Relaxed structures from a DFT study of the aqueous cleavage of the Si-O bond of Si(OSiH3)(OH)2-OH (a cluster model of SiO2) by H3PO4; 3 further explicit waters

They can include metastable forms and fragments. Learned potentials proposed many of the starting structures.

The reactants' complex (15 H, 11 O, 1 P and 2 Si atoms, singlet), relaxed in B3LYP-D4 in a continuum of water:
29
pbc="F F F"
O 1.068 1.265 0.779
Si 0.431 1.586 -0.691
O -0.96 2.435 -0.602
O 1.504 2.478 -1.507
Si 3.037 3.059 -1.661
O 0.192 0.185 -1.525
O 1.068 -2.351 1.521
P -0.4 -1.936 1.847
O -1.334 -2.57 0.763
O -0.728 -2.679 3.203
O -0.605 -0.472 2.04
O 1.893 -1.836 -0.833
O -2.248 -0.92 -1.006
O -2.668 0.921 0.911
H 0.544 0.636 1.335
H -1.675 2.033 -0.051
H 3.53 3.543 -0.35
H 3.004 4.176 -2.632
H 3.929 1.985 -2.16
H -0.704 -0.23 -1.463
H 1.401 -2.161 0.56
H -1.708 -1.95 0.047
H -0.602 -3.645 3.204
H 1.783 -2.586 -1.437
H 1.292 -1.126 -1.174
H -2.672 -0.235 -0.431
H -2.916 -1.219 -1.643
H -2.039 0.429 1.492
H -3.417 1.187 1.464

The products' complex (15 H, 11 O, 1 P and 2 Si atoms, singlet), relaxed in B3LYP-D4 in a continuum of water:
29
pbc="F F F"
O 2.413 -1.803 0.133
Si 0.863 -1.353 0.106
O -0.048 -2.444 -0.7
O 0.182 -1.195 1.554
Si 0.087 -0.548 3.069
O 4.022 0.297 0.401
O 0.739 0.09 -0.694
P 0.753 1.654 -0.47
O -0.255 1.941 0.69
O 0.206 2.236 -1.808
O 2.098 2.185 -0.142
O -1.74 1.029 -2.938
O -2.6 0.931 0.531
O -2.43 -1.07 -1.324
H 3.09 -1.073 0.251
H 0.31 -2.856 -1.502
H 0.224 -1.649 4.05
H 1.174 0.438 3.266
H -1.233 0.101 3.227
H 4.328 0.419 1.313
H -1.201 1.54 0.609
H 3.395 1.043 0.235
H -0.582 1.742 -2.254
H -1.472 0.702 -3.811
H -1.993 0.224 -2.42
H -2.582 0.155 -0.082
H -2.84 0.571 1.399
H -1.696 -1.701 -1.158
H -3.21 -1.607 -1.53

An intermediate (15 H, 11 O, 1 P and 2 Si atoms, singlet), relaxed in B3LYP-D4 in a continuum of water:
29
pbc="F F F"
O 0.142 -0.461 1.08
Si -0.415 0.102 -0.365
O -2.045 0.075 -0.663
O 0.638 0.348 -1.594
Si 1.595 1.587 -2.12
O -0.417 -1.811 -1.067
O -1.821 3.03 1.857
P -0.355 2.643 1.429
O -0.468 1.765 0.151
O 0.223 1.68 2.552
O 0.459 3.867 1.273
O -3.574 1.169 1.357
O 1.601 -2.674 1.328
O 2.049 -2.744 -1.454
H 0.622 -1.331 1.171
H -2.406 -0.716 -1.09
H 0.77 2.713 -2.616
H 2.482 2.06 -1.031
H 2.415 1.049 -3.229
H -0.827 -2.481 -0.494
H -2.518 2.301 1.731
H 2.173 -3.547 -1.985
H 0.285 0.741 2.206
H -3.116 0.706 0.616
H -3.65 0.507 2.063
H 1.867 -2.844 0.398
H 1.121 -3.47 1.603
H 0.488 -2.165 -1.299
H 2.682 -2.098 -1.807

A reactant or product on its own (7 H, 7 O, 1 P and 2 Si atoms, singlet), relaxed in B3LYP-D4 in a continuum of water:
17
pbc="F F F"
O 3.12 -1.34 -0.167
P 1.791 -0.929 0.305
O 0.567 -1.81 -0.18
O 1.77 -0.907 1.886
O 1.339 0.491 -0.171
Si 0.03 1.254 -0.858
O -0.131 0.824 -2.413
O 0.318 2.846 -0.773
O -1.297 0.81 -0.075
Si -2.31 -0.293 0.624
H 0.627 -2.765 -0.002
H 0.921 -0.668 2.301
H 0.575 1.016 -3.048
H 0.509 3.267 0.08
H -1.662 -0.851 1.833
H -2.621 -1.372 -0.34
H -3.548 0.426 0.999
